Relaxed point defects in Sc4SSe5 (F222)

Each is one defect in a periodic cell, named by the atoms that it adds and removes. Nearby atoms may have rearranged, and its site needn't be the most stable one. Unless it was free, the lattice is the bulk crystal's, which may come from another functional.

One interstitial Cu atom (CuS6Sc24Se30), relaxed in r2SCAN+rVV10 with the lattice free:
61
Lattice="-10.648 0 0 5.324 0.0042 -11.4193 -5.324 -11.5283 0.0042" pbc="T T T"
Sc -2.802 -9.699 -11.408
Sc -7.956 -5.756 -11.406
Sc -2.651 -1.898 -11.41
Se -7.95 -11.497 -9.557
Se -8.007 -7.707 -9.563
Sc -5.328 -7.684 -9.566
Se -2.607 -7.655 -9.592
Se -7.95 -3.821 -9.557
Sc 0.004 -3.825 -9.55
Se 2.63 -0.042 -9.554
Se -2.694 -3.836 -9.543
Sc -5.321 -0.01 -9.55
Se -10.653 -9.633 -7.612
Sc -7.977 -9.604 -7.623
Se -5.298 -9.57 -7.617
Se -5.32 -5.8 -7.617
Sc -2.646 -5.75 -7.612
Se 0.021 -5.734 -7.616
Se -0.005 -1.953 -7.606
Sc -7.978 -1.933 -7.616
Se -5.302 -1.89 -7.609
Sc -10.639 -11.524 -5.696
Se -7.975 -11.507 -5.725
Sc -5.312 -11.524 -5.744
Sc -10.635 -7.684 -5.739
Se -7.973 -7.708 -5.714
Sc -5.311 -7.685 -5.699
Se -2.649 -7.661 -5.724
Se -2.651 -3.862 -5.713
Se -7.976 -3.826 -5.715
Sc -5.315 -3.845 -5.742
Sc 0.012 -3.845 -5.694
Se -7.976 -0.015 -5.727
Se -10.644 -9.569 -3.821
Sc -7.971 -9.619 -3.826
Se -5.303 -9.635 -3.822
Se -10.622 -5.799 -3.821
Sc -2.653 -5.766 -3.815
Se -5.329 -5.736 -3.826
Se -5.302 -1.951 -3.833
Sc -7.978 -1.908 -3.827
Se -0.005 -1.888 -3.836
Sc -10.652 -7.685 -1.872
Se -2.683 -7.662 -1.875
Se -2.626 -3.872 -1.881
Se -8.018 -3.798 -1.888
Sc -5.321 -3.831 -1.892
Se -7.95 -0.02 -1.885
Se -2.694 -0.005 -1.899
Sc 0.004 -0.015 -1.892
Se -7.931 -7.714 -1.846
S -5.305 -9.751 -0.007
Sc -13.28 -9.613 -0.032
S -10.67 -9.473 -0.012
Cu -6.137 -7.687 -0.009
S -10.67 -5.901 -0.007
Sc -8.126 -5.67 -0.03
S -5.305 -5.622 -0.012
S -5.315 -2.097 -0.012
Sc -2.651 -1.943 -0.033
S -10.639 -1.748 -0.011
